Relaxed point defects in Lu2ZrO5 (Cmcm)

Each is one defect in a periodic cell, named by the atoms that it adds and removes. Nearby atoms may have rearranged, and its site needn't be the most stable one. Unless it was free, the lattice is the bulk crystal's, which may come from another functional.

F in place of one O atom (FLu20O49Zr10, charge -1), loosely relaxed in r2SCAN:
80
Lattice="0 0 -10.7724 0 10.9372 0 10.1484 5.4686 0" pbc="T T T"
Lu 0.001 1.518 -10.099
Lu 2.017 6.979 -10.087
Lu 6.078 6.989 -10.087
Lu 4.055 12.454 -10.088
Lu 8.119 12.462 -10.077
O 2.025 2.234 -9.883
O 4.042 7.696 -9.878
O 8.114 7.699 -9.884
O 6.086 13.168 -9.874
O 10.146 13.18 -9.864
O 2.005 4.923 -9.52
O 6.075 4.931 -9.497
O 4.046 10.398 -9.505
O 8.103 10.413 -9.497
O 10.105 15.874 -9.49
O 4.059 2.8 -8.089
Zr 2.028 3.497 -8.085
Zr 6.091 3.49 -8.075
O 10.146 8.235 -8.08
O 2.009 8.264 -8.075
O 6.068 8.272 -8.098
Zr 4.04 8.961 -8.083
Zr 8.104 8.963 -8.091
O 8.12 13.725 -8.076
Zr 10.138 14.441 -8.06
O 2.008 4.945 -6.669
O 6.138 4.931 -6.662
O 4.036 10.397 -6.662
O 8.148 10.407 -6.668
O 10.122 15.884 -6.619
O 2.034 2.255 -6.313
O 4.041 7.708 -6.295
O 8.097 7.73 -6.341
O 6.087 13.172 -6.288
O 10.138 13.229 -6.235
Lu 2.007 7.002 -6.059
Lu 6.073 6.986 -6.082
Lu 10.129 6.999 -6.101
Lu 4.061 12.454 -6.078
Lu 8.121 12.46 -6.066
Lu 2.029 3.904 -4.691
Lu 6.1 3.964 -4.673
Lu 4.057 9.387 -4.68
Lu 8.126 9.376 -4.696
Lu 10.107 14.971 -4.62
O 0 3.121 -4.509
O 4.069 3.203 -4.519
O 2.01 8.683 -4.481
O 6.1 8.665 -4.519
O 8.114 14.097 -4.504
F 1.067 11.464 -4.213
O 1.981 5.968 -4.111
O 5.719 5.997 -4.142
O 4.169 11.447 -4.115
O 8.128 11.432 -4.102
O 2.056 2.682 -2.711
Zr 10.077 7.331 -2.741
Zr 2.036 7.423 -2.705
Zr 6.149 7.382 -2.726
O 4.06 8.137 -2.695
O 8.095 8.271 -2.665
Zr 4.049 12.892 -2.706
Zr 8.116 12.894 -2.7
O 6.087 13.611 -2.69
O 10.144 13.594 -2.689
O 0.162 0.494 -1.283
O 2.023 5.974 -1.281
O 6.097 5.978 -1.272
O 4.054 11.448 -1.28
O 8.118 11.461 -1.269
O 4.057 3.207 -0.887
O 10.12 8.631 -0.934
O 2.021 8.665 -0.894
O 6.077 8.662 -0.892
O 8.114 14.139 -0.88
Lu 2.006 3.904 -0.736
Lu 6.087 3.926 -0.7
Lu 4.056 9.385 -0.713
Lu 8.106 9.402 -0.707
Lu 10.142 14.864 -0.706

F in place of one O atom (FLu20O49Zr10, charge -3, atomic moments summing to 1.2 μB), loosely relaxed in r2SCAN:
80
Lattice="0 0 -10.7724 0 10.9372 0 10.1484 5.4686 0" pbc="T T T"
Lu 2.024 6.998 -10.064
Lu 8.094 12.455 -10.088
Lu 0.054 1.474 -10.008
O 2.032 2.346 -10.027
Lu 6.117 7.04 -10.02
Lu 4.017 12.518 -10.043
O 4.043 7.745 -9.915
O 8.169 7.708 -9.857
O 6.083 13.218 -9.929
O 10.132 13.153 -9.904
O 2.069 4.984 -9.516
O 6.075 4.96 -9.49
O 4.053 10.437 -9.498
O 8.02 10.442 -9.543
O 9.901 15.788 -9.528
F 1.204 1.078 -8.079
O 4.146 2.687 -8.08
Zr 1.651 3.514 -8.079
Zr 6.041 3.485 -8.079
O 5.968 8.174 -8.079
O 2 8.288 -8.079
Zr 4.071 8.976 -8.079
Zr 8.477 9.052 -8.08
O 8.083 13.665 -8.079
Zr 10.084 14.417 -8.079
O 6.073 4.96 -6.669
O 4.052 10.437 -6.66
O 2.065 4.984 -6.643
O 8.019 10.442 -6.615
O 9.902 15.788 -6.63
O 8.169 7.708 -6.301
O 10.132 13.153 -6.255
Lu 0.054 1.474 -6.15
O 4.043 7.746 -6.243
O 6.083 13.218 -6.23
O 2.033 2.346 -6.133
Lu 2.024 6.998 -6.094
Lu 6.117 7.04 -6.138
Lu 4.018 12.518 -6.116
Lu 8.094 12.455 -6.071
Lu 2.014 3.977 -4.699
Lu 6.08 3.97 -4.701
Lu 4.067 9.439 -4.705
Lu 8.136 9.398 -4.731
Lu 10.119 14.872 -4.686
O 4.065 3.28 -4.458
O 6.094 8.71 -4.5
O 2.023 8.755 -4.486
O 8.099 14.169 -4.464
O 10.144 8.718 -4.413
O 0.044 0.517 -4.119
O 6.095 6.024 -4.118
O 2.036 6.058 -4.099
O 4.074 11.493 -4.115
O 8.119 11.457 -4.094
Zr 0.014 1.973 -2.693
O 2.043 2.66 -2.693
Zr 2.036 7.491 -2.693
Zr 6.1 7.455 -2.693
O 8.102 8.099 -2.693
O 4.065 8.183 -2.693
Zr 4.052 12.933 -2.693
Zr 8.1 12.905 -2.693
O 6.089 13.618 -2.693
O 10.136 13.606 -2.693
O 0.04 0.516 -1.267
O 6.093 6.024 -1.268
O 2.032 6.057 -1.286
O 4.072 11.493 -1.272
O 8.118 11.457 -1.293
O 10.144 8.718 -0.973
O 4.065 3.28 -0.929
O 6.094 8.71 -0.886
O 2.023 8.756 -0.9
O 8.099 14.169 -0.922
Lu 2.014 3.976 -0.687
Lu 6.08 3.97 -0.686
Lu 4.067 9.439 -0.681
Lu 8.136 9.398 -0.656
Lu 10.119 14.872 -0.699

F in place of one O atom (FLu20O49Zr10, charge -2, atomic moments summing to 0.6 μB), relaxed in r2SCAN:
80
Lattice="0 0 -10.7724 0 10.9372 0 10.1484 5.4686 0" pbc="T T T"
Lu 2.047 6.987 -10.082
Lu 8.103 12.456 -10.082
Lu 6.114 7.005 -10.042
Lu 10.147 6.982 -10.033
Lu 4.035 12.474 -10.041
O 2.013 2.243 -9.872
O 0.001 7.673 -9.893
O 4.068 7.721 -9.901
O 8.133 7.713 -9.874
O 6.082 13.19 -9.902
O 6.09 4.936 -9.495
O 2.126 4.963 -9.529
O 0.003 10.354 -9.487
O 4.064 10.405 -9.494
O 8.022 10.433 -9.529
O 4.082 2.734 -8.086
Zr 6.041 3.48 -8.078
Zr 1.779 3.555 -8.08
O 2.044 8.222 -8.082
O 6.069 8.202 -8.086
Zr 0 8.907 -8.077
Zr 4.108 8.949 -8.078
Zr 8.364 9.022 -8.08
O 8.106 13.689 -8.083
F 10.145 10.148 -7.509
O 6.135 4.942 -6.669
O 4.015 10.411 -6.67
O 2.378 4.922 -6.597
O -0.001 10.328 -6.647
O 7.766 10.387 -6.597
O 1.975 2.25 -6.275
O 0.001 7.643 -6.279
O 4.078 7.722 -6.261
O 8.173 7.717 -6.274
O 6.073 13.189 -6.261
Lu 0 1.449 -6.069
Lu 2.061 6.941 -6.102
Lu 6.13 7.014 -6.119
Lu 8.089 12.405 -6.103
Lu 4.02 12.483 -6.121
Lu 2.04 3.93 -4.708
Lu 6.087 3.935 -4.707
Lu 0.001 9.349 -4.698
Lu 4.065 9.406 -4.707
Lu 8.11 9.395 -4.708
O 0.001 3.197 -4.477
O 4.064 3.209 -4.479
O 2.042 8.675 -4.495
O 6.086 8.677 -4.477
O 8.11 14.141 -4.495
O 0.002 0.459 -4.084
O 1.973 5.986 -4.099
O 6.094 5.989 -4.119
O 4.055 11.46 -4.12
O 8.178 11.453 -4.1
Zr 0.001 1.946 -2.692
O 2.039 2.629 -2.691
Zr 2.033 7.429 -2.696
Zr 6.097 7.423 -2.691
O 0.001 8.124 -2.688
O 4.06 8.131 -2.69
O 8.11 8.097 -2.691
Zr 4.052 12.892 -2.692
Zr 8.119 12.897 -2.697
O 6.089 13.598 -2.691
O 2.036 5.987 -1.288
O 6.084 5.989 -1.268
O 10.146 5.975 -1.267
O 4.063 11.458 -1.269
O 8.115 11.456 -1.288
O -0.001 3.218 -0.951
O 4.052 3.219 -0.896
O 2.034 8.697 -0.9
O 6.097 8.688 -0.897
O 8.117 14.165 -0.901
Lu 2.016 3.926 -0.662
Lu 6.079 3.935 -0.688
Lu 0.001 9.402 -0.685
Lu 4.071 9.405 -0.687
Lu 8.131 9.397 -0.663

F in place of one O atom (FLu20O49Zr10, atomic moments summing to 0.5 μB), loosely relaxed in r2SCAN:
80
Lattice="0 0 -10.7724 0 10.9372 0 10.1484 5.4686 0" pbc="T T T"
Lu 2.02 6.985 -10.079
Lu 6.08 6.99 -10.082
Lu 10.146 6.986 -10.104
Lu 4.056 12.458 -10.088
Lu 8.116 12.461 -10.077
O 2.021 2.237 -9.896
O 4.045 7.701 -9.875
O 8.116 7.704 -9.889
O 6.088 13.173 -9.88
O 10.144 13.183 -9.862
O 2.013 4.927 -9.516
O 6.087 4.934 -9.5
O 4.046 10.403 -9.499
O 8.108 10.407 -9.499
O 10.14 15.88 -9.488
O -0.001 2.756 -8.086
O 4.062 2.799 -8.092
Zr 2.041 3.494 -8.096
Zr 6.092 3.493 -8.082
O 2.01 8.263 -8.07
O 6.078 8.27 -8.09
Zr 4.043 8.96 -8.082
Zr 8.1 8.961 -8.091
O 8.125 13.725 -8.073
Zr 10.138 14.442 -8.069
O 2.007 4.928 -6.668
O 6.105 4.929 -6.663
O 4.04 10.395 -6.661
O 8.143 10.4 -6.666
O 10.085 15.886 -6.615
O 2.044 2.246 -6.314
O 4.049 7.701 -6.288
O 8.108 7.712 -6.312
O 6.092 13.171 -6.287
Lu 0.006 1.549 -6.151
O -0.001 7.748 -6.235
Lu 2.023 6.981 -6.071
Lu 6.08 6.985 -6.082
Lu 4.067 12.451 -6.083
Lu 8.121 12.455 -6.071
Lu 2.024 3.902 -4.693
Lu 6.091 3.94 -4.688
Lu 0.001 9.412 -4.671
Lu 4.056 9.399 -4.688
Lu 8.119 9.382 -4.694
O 4.06 3.209 -4.512
O 10.141 8.576 -4.518
O 2.028 8.661 -4.489
O 6.088 8.68 -4.511
O 8.119 14.134 -4.492
F 0.887 0.492 -4.196
O 2.001 5.963 -4.108
O 5.961 5.993 -4.117
O 8.132 11.442 -4.107
O 4.125 11.455 -4.114
O 2.04 2.681 -2.705
Zr 2.034 7.414 -2.695
Zr 6.098 7.427 -2.699
Zr 10.105 7.404 -2.696
O -0.001 8.132 -2.694
O 4.058 8.132 -2.693
O 8.084 8.222 -2.676
Zr 4.05 12.896 -2.701
Zr 8.112 12.892 -2.695
O 6.086 13.605 -2.695
O 0.052 0.484 -1.315
O 2.025 5.978 -1.275
O 6.099 5.991 -1.276
O 4.044 11.456 -1.28
O 8.117 11.46 -1.27
O 4.059 3.217 -0.893
O 10.123 8.648 -0.943
O 2.021 8.667 -0.894
O 6.068 8.682 -0.882
O 8.117 14.146 -0.891
Lu 2.019 3.915 -0.724
Lu 6.089 3.935 -0.699
Lu 4.044 9.401 -0.697
Lu 8.096 9.404 -0.704
Lu 10.145 14.853 -0.691

F in place of one O atom (FLu48O119Zr24, charge +1), loosely relaxed in r2SCAN:
192
Lattice="0 10.9372 10.7724 0 10.9372 -10.7724 -12.1781 0 10.7724" pbc="T T T"
O -0.002 10.421 -9.475
Zr 0.001 8.975 -8.08
O 0 7.709 -6.256
O -2.029 13.165 -6.289
Lu 0.001 9.297 -4.727
Lu -4.068 9.404 -4.695
Lu -2.026 14.859 -4.703
O -2.035 8.69 -4.498
O 0.001 14.036 -4.494
F -0.003 11.419 -4.099
O -4.029 11.465 -4.11
Zr -2.044 7.427 -2.694
O -4.063 8.136 -2.695
O 0 8.139 -2.707
Zr -4.072 12.905 -2.691
O -6.085 13.596 -2.697
O -2.02 13.631 -2.675
O 0 19.08 -2.688
Zr 0 13.028 -2.583
O -2.03 5.993 -1.278
O -8.117 11.46 -1.277
O -4.05 11.466 -1.279
O 0.001 11.474 -1.337
O -2.032 16.937 -1.266
O 0 3.22 -0.901
O -6.092 8.691 -0.898
O -2.029 8.692 -0.905
O -4.067 14.164 -0.895
O 0.001 14.197 -0.9
Lu -2.03 3.937 -0.703
Lu -8.121 9.405 -0.693
Lu -4.062 9.407 -0.694
Lu 0 9.398 -0.698
Lu -6.099 14.878 -0.692
Lu -2.067 14.899 -0.668
Lu 0.001 20.349 -0.694
Lu 0.001 1.532 0.676
Lu -6.087 6.995 0.691
Lu -2.029 6.997 0.69
Lu -8.117 12.458 0.688
Lu -4.06 12.459 0.693
Lu -2.031 17.944 0.7
O -2.028 2.246 0.894
O -8.118 7.713 0.901
O -4.057 7.713 0.889
O 0 7.721 0.88
O -10.149 13.184 0.894
O -6.088 13.177 0.894
O -2.023 13.185 0.879
O -4.059 18.649 0.901
O 0.001 18.664 0.914
O -6.09 4.939 1.276
O -2.034 4.94 1.273
O -8.129 10.407 1.277
O -4.055 10.407 1.273
O -0.002 10.413 1.255
O -6.094 15.875 1.275
O -2.039 15.884 1.286
O -4.06 2.801 2.691
O 0.001 2.772 2.702
Zr -6.094 3.498 2.692
Zr -2.05 3.503 2.681
O -10.154 8.271 2.705
O -6.084 8.266 2.691
O -2.024 8.257 2.688
Zr -8.11 8.969 2.694
Zr -4.054 8.964 2.692
Zr 0.001 8.963 2.691
O -8.116 13.739 2.691
O -4.054 13.728 2.688
Zr -10.126 14.44 2.681
Zr -6.082 14.436 2.691
Zr -2.031 14.428 2.697
O -2.023 19.208 2.704
Zr -4.068 19.905 2.693
O -6.084 4.936 4.11
O -2.007 4.926 4.114
O -8.099 10.407 4.113
O -4.048 10.403 4.108
O -10.164 15.864 4.114
O -6.084 15.873 4.109
O -2.021 15.87 4.109
O -4.072 21.344 4.113
O -12.175 10.411 4.164
O -6.088 2.241 4.492
O -8.112 7.709 4.492
O -4.051 7.704 4.49
O 0.001 7.711 4.482
O -10.147 13.165 4.484
O -6.088 13.178 4.492
O -2.028 13.18 4.489
O -8.126 18.642 4.49
O -4.065 18.646 4.491
Lu -12.177 12.49 4.583
Lu -4.062 1.522 4.688
Lu -10.13 6.983 4.684
Lu -6.081 6.992 4.691
Lu -2.023 6.987 4.694
Lu -8.113 12.46 4.688
Lu -4.058 12.458 4.692
Lu -6.096 17.929 4.692
Lu -2.048 17.919 4.685
Lu -10.147 3.933 6.081
Lu -6.088 3.938 6.076
Lu -8.109 9.405 6.078
Lu -4.052 9.4 6.076
Lu 0 9.401 6.073
Lu -10.151 14.859 6.069
Lu -6.088 14.875 6.077
Lu -2.03 14.871 6.081
Lu -8.125 20.337 6.075
O -8.116 3.219 6.279
O -4.048 3.222 6.279
O -10.141 8.689 6.275
O -6.083 8.69 6.279
O -2.025 8.675 6.277
O -8.128 14.16 6.279
O -4.061 14.155 6.279
O 0.001 14.155 6.277
O -6.094 19.627 6.28
O -10.144 5.994 6.655
O -6.083 5.992 6.661
O -1.993 5.974 6.668
O -8.152 11.466 6.663
O -4.06 11.457 6.659
O -0.002 11.456 6.658
O -10.19 16.911 6.667
O -6.1 16.929 6.661
O -2.041 16.931 6.655
Zr -8.123 1.96 8.075
O -10.149 2.666 8.077
Zr -10.133 7.427 8.078
Zr -6.081 7.433 8.078
Zr -2.024 7.433 8.078
O -8.115 8.136 8.076
O -4.051 8.133 8.08
Zr -8.104 12.906 8.081
Zr -4.055 12.897 8.074
Zr 0 12.901 8.07
O -10.157 13.63 8.098
O -6.091 13.596 8.075
O -2.028 13.603 8.077
Zr -10.154 18.371 8.077
Zr -6.097 18.371 8.078
O -8.127 19.07 8.079
O -10.141 5.994 9.494
O -6.086 5.993 9.496
O -8.12 11.466 9.494
O -4.054 11.459 9.495
O -10.138 16.937 9.506
O -6.086 16.931 9.496
O -8.12 3.217 9.873
O -10.149 8.693 9.867
O -6.086 8.691 9.875
O -2.024 8.689 9.881
O -8.109 14.164 9.877
O -4.057 14.154 9.873
O -10.153 19.627 9.88
Lu -10.148 3.937 10.069
Lu -8.116 9.407 10.078
Lu -4.056 9.405 10.079
Lu -10.11 14.9 10.102
Lu -6.079 14.879 10.082
Lu -10.148 6.997 11.462
Lu -6.089 6.994 11.463
Lu -12.176 12.457 11.485
Lu -8.116 12.459 11.466
Lu -4.06 12.457 11.46
Lu -10.145 17.945 11.472
O -8.12 7.713 11.662
O -10.153 13.185 11.651
O -6.088 13.177 11.667
O -10.15 4.94 12.045
O -8.128 10.407 12.046
O -4.056 10.406 12.049
O -10.143 15.885 12.058
O -10.153 8.257 13.46
O -6.094 8.265 13.465
Zr -8.123 8.964 13.465
O -12.177 13.714 13.451
O -8.122 13.729 13.46
Zr -10.145 14.429 13.469
O -12.174 10.407 14.872
O -8.122 10.404 14.881
O -10.148 15.87 14.881
O -10.148 13.18 15.262
Lu -10.154 6.987 15.465
Lu -12.177 12.46 15.466
Lu -8.118 12.459 15.464
O -10.152 8.675 17.049
O -8.124 11.457 17.431
O -12.174 11.462 20.269

F in place of one O atom (FLu20O49Zr10, charge +1), relaxed in HSE06:
80
Lattice="0 0 -10.7724 0 10.9372 0 10.1484 5.4686 0" pbc="T T T"
Lu 0.004 1.521 -10.072
Lu 2.034 6.998 -10.078
Lu 6.088 6.984 -10.082
Lu 4.071 12.452 -10.081
Lu 8.124 12.467 -10.079
O 2.031 2.252 -9.887
O 0.005 7.737 -9.873
O 4.061 7.714 -9.871
O 8.127 7.721 -9.887
O 6.097 13.184 -9.872
O 2.049 4.94 -9.491
O 6.116 4.931 -9.498
O 0.009 10.415 -9.498
O 4.053 10.399 -9.499
O 8.113 10.41 -9.491
O 0.005 2.767 -8.087
O 4.064 2.807 -8.088
Zr 2.06 3.5 -8.092
Zr 6.097 3.5 -8.085
O 2.024 8.276 -8.076
O 6.094 8.275 -8.088
Zr 0.004 8.972 -8.09
Zr 4.061 8.969 -8.084
Zr 8.096 8.969 -8.093
O 8.134 13.744 -8.077
O 2.018 4.912 -6.664
O 6.074 4.925 -6.665
O 4.072 10.394 -6.666
O 8.134 10.38 -6.665
O 0.002 10.399 -6.626
O 2.036 2.231 -6.304
O 0.005 7.707 -6.282
O 4.065 7.706 -6.295
O 8.123 7.7 -6.305
O 6.095 13.174 -6.296
Lu 0.005 1.544 -6.199
Lu 2.049 6.965 -6.094
Lu 6.09 6.978 -6.089
Lu 4.07 12.447 -6.089
Lu 8.11 12.433 -6.094
Lu 2.031 3.917 -4.699
Lu 6.088 3.928 -4.696
Lu 0.005 9.288 -4.734
Lu 4.071 9.398 -4.698
Lu 8.127 9.385 -4.699
O 0.004 3.083 -4.493
O 4.054 3.204 -4.486
O 2.039 8.663 -4.496
O 6.103 8.673 -4.487
O 8.119 14.13 -4.496
F 0.012 0.47 -4.096
O 2.017 5.973 -4.112
O 6.138 5.989 -4.111
O 8.147 11.442 -4.113
O 4.033 11.457 -4.111
O 2.024 2.668 -2.679
Zr 2.042 7.411 -2.699
Zr 6.083 7.42 -2.694
O 0.006 8.12 -2.709
O 4.064 8.103 -2.704
O 8.134 8.138 -2.68
Zr 4.077 12.888 -2.693
Zr 8.12 12.88 -2.698
O 6.095 13.571 -2.702
Zr 0.004 2.077 -2.591
O 0.002 0.538 -1.335
O 2.042 5.996 -1.276
O 6.085 5.992 -1.283
O 4.061 11.46 -1.282
O 8.114 11.464 -1.275
O 0.007 3.243 -0.915
O 4.076 3.209 -0.907
O 2.029 8.678 -0.916
O 6.084 8.679 -0.908
O 8.131 14.147 -0.915
Lu 6.103 3.935 -0.699
Lu 2.075 3.955 -0.685
Lu 0.005 9.401 -0.707
Lu 4.057 9.403 -0.698
Lu 8.085 9.423 -0.685

F in place of one O atom (FLu20O49Zr10, atomic moments summing to 0.4 μB), relaxed in HSE06:
80
Lattice="0 0 -10.7724 0 10.9372 0 10.1484 5.4686 0" pbc="T T T"
Lu 2.019 6.983 -10.078
Lu 6.081 6.992 -10.081
Lu 10.145 6.985 -10.097
Lu 4.057 12.459 -10.086
Lu 8.114 12.457 -10.076
O 2.021 2.242 -9.884
O 4.044 7.706 -9.863
O 8.118 7.711 -9.877
O 6.089 13.179 -9.869
O 10.142 13.188 -9.85
O 2.013 4.927 -9.509
O 6.088 4.932 -9.495
O 4.044 10.401 -9.495
O 8.113 10.403 -9.497
O 10.141 15.876 -9.483
O 4.061 2.815 -8.092
Zr 2.04 3.502 -8.094
Zr 6.091 3.499 -8.082
O 10.147 8.243 -8.085
O 2.008 8.279 -8.07
O 6.077 8.286 -8.088
Zr 4.043 8.966 -8.082
Zr 8.1 8.969 -8.09
O 8.124 13.738 -8.074
Zr 10.135 14.445 -8.067
O 2.006 4.929 -6.674
O 6.101 4.928 -6.668
O 4.036 10.396 -6.666
O 8.141 10.399 -6.669
O 10.082 15.88 -6.616
O 2.037 2.25 -6.326
O 4.049 7.706 -6.3
O 8.108 7.717 -6.325
O 6.09 13.176 -6.298
Lu 0.001 1.546 -6.16
O 10.146 13.217 -6.25
Lu 2.023 6.982 -6.074
Lu 6.081 6.985 -6.084
Lu 4.063 12.454 -6.084
Lu 8.118 12.454 -6.073
Lu 2.025 3.906 -4.696
Lu 6.091 3.94 -4.689
Lu 0 9.401 -4.673
Lu 4.054 9.401 -4.691
Lu 8.118 9.38 -4.696
O 4.059 3.205 -4.504
O 10.141 8.563 -4.508
O 2.025 8.653 -4.482
O 6.088 8.674 -4.503
O 8.119 14.129 -4.485
F 0.873 0.493 -4.186
O 2.001 5.967 -4.106
O 5.98 5.994 -4.114
O 8.134 11.443 -4.105
O 4.124 11.458 -4.113
O 2.048 2.676 -2.703
Zr 2.032 7.411 -2.696
Zr 6.094 7.422 -2.7
Zr 10.121 7.41 -2.684
O -0.001 8.119 -2.695
O 4.056 8.119 -2.694
O 8.089 8.194 -2.68
Zr 4.055 12.89 -2.702
Zr 8.113 12.889 -2.696
O 6.089 13.592 -2.696
O 0.044 0.488 -1.317
O 2.021 5.982 -1.279
O 6.1 5.994 -1.279
O 4.045 11.458 -1.283
O 8.119 11.461 -1.276
O 4.062 3.21 -0.902
O 10.128 8.646 -0.94
O 2.02 8.66 -0.902
O 6.069 8.677 -0.893
O 8.118 14.138 -0.899
Lu 2.027 3.919 -0.72
Lu 6.091 3.935 -0.7
Lu 4.045 9.401 -0.696
Lu 8.098 9.403 -0.706
Lu 10.144 14.851 -0.692

F in place of one O atom (FLu20O49Zr10, charge -1), relaxed in HSE06:
80
Lattice="0 0 -10.7724 0 10.9372 0 10.1484 5.4686 0" pbc="T T T"
Lu 0.003 1.521 -10.097
Lu 2.014 6.976 -10.086
Lu 6.078 6.991 -10.085
Lu 4.054 12.458 -10.087
Lu 8.116 12.458 -10.076
O 2.025 2.24 -9.873
O 4.041 7.702 -9.869
O 8.113 7.704 -9.875
O 6.086 13.175 -9.865
O 10.144 13.183 -9.856
O 2.004 4.922 -9.515
O 6.075 4.931 -9.493
O 4.043 10.399 -9.5
O 8.103 10.408 -9.499
O 10.107 15.872 -9.486
O 4.059 2.815 -8.087
Zr 2.028 3.503 -8.085
Zr 6.09 3.495 -8.075
O 2.008 8.278 -8.077
O 6.066 8.285 -8.095
O 10.145 8.258 -8.085
Zr 4.039 8.966 -8.082
Zr 8.103 8.969 -8.093
O 8.118 13.738 -8.077
Zr 10.135 14.442 -8.061
O 2.011 4.943 -6.673
O 6.135 4.928 -6.665
O 4.035 10.398 -6.667
O 8.143 10.401 -6.67
O 10.13 15.876 -6.626
O 8.097 7.737 -6.355
O 2.03 2.26 -6.323
O 4.042 7.714 -6.302
O 6.086 13.178 -6.299
O 10.136 13.218 -6.262
Lu 2.003 7.001 -6.061
Lu 6.075 6.984 -6.08
Lu 10.123 6.996 -6.116
Lu 4.059 12.457 -6.077
Lu 8.12 12.455 -6.067
Lu 2.032 3.907 -4.69
Lu 6.105 3.962 -4.673
Lu 4.055 9.395 -4.68
Lu 8.127 9.372 -4.695
Lu 10.106 14.961 -4.623
O 0.001 3.11 -4.501
O 4.07 3.199 -4.509
O 2.012 8.673 -4.47
O 6.099 8.658 -4.507
O 8.114 14.085 -4.495
F 1.067 11.465 -4.206
O 1.981 5.973 -4.106
O 5.756 5.998 -4.128
O 8.129 11.43 -4.096
O 4.172 11.453 -4.11
O 2.066 2.68 -2.709
Zr 10.092 7.33 -2.738
Zr 2.034 7.42 -2.703
Zr 6.134 7.385 -2.72
O 4.057 8.131 -2.693
O 8.093 8.231 -2.667
Zr 4.052 12.89 -2.705
Zr 8.115 12.888 -2.699
O 6.089 13.602 -2.688
O 10.142 13.578 -2.687
O 0.152 0.498 -1.288
O 2.019 5.977 -1.286
O 6.107 5.982 -1.277
O 4.056 11.455 -1.283
O 8.118 11.46 -1.275
O 4.058 3.205 -0.895
O 10.118 8.629 -0.934
O 2.019 8.66 -0.901
O 6.072 8.659 -0.901
O 8.113 14.131 -0.888
Lu 2.005 3.906 -0.736
Lu 6.089 3.929 -0.699
Lu 4.052 9.392 -0.71
Lu 8.106 9.399 -0.713
Lu 10.139 14.863 -0.706
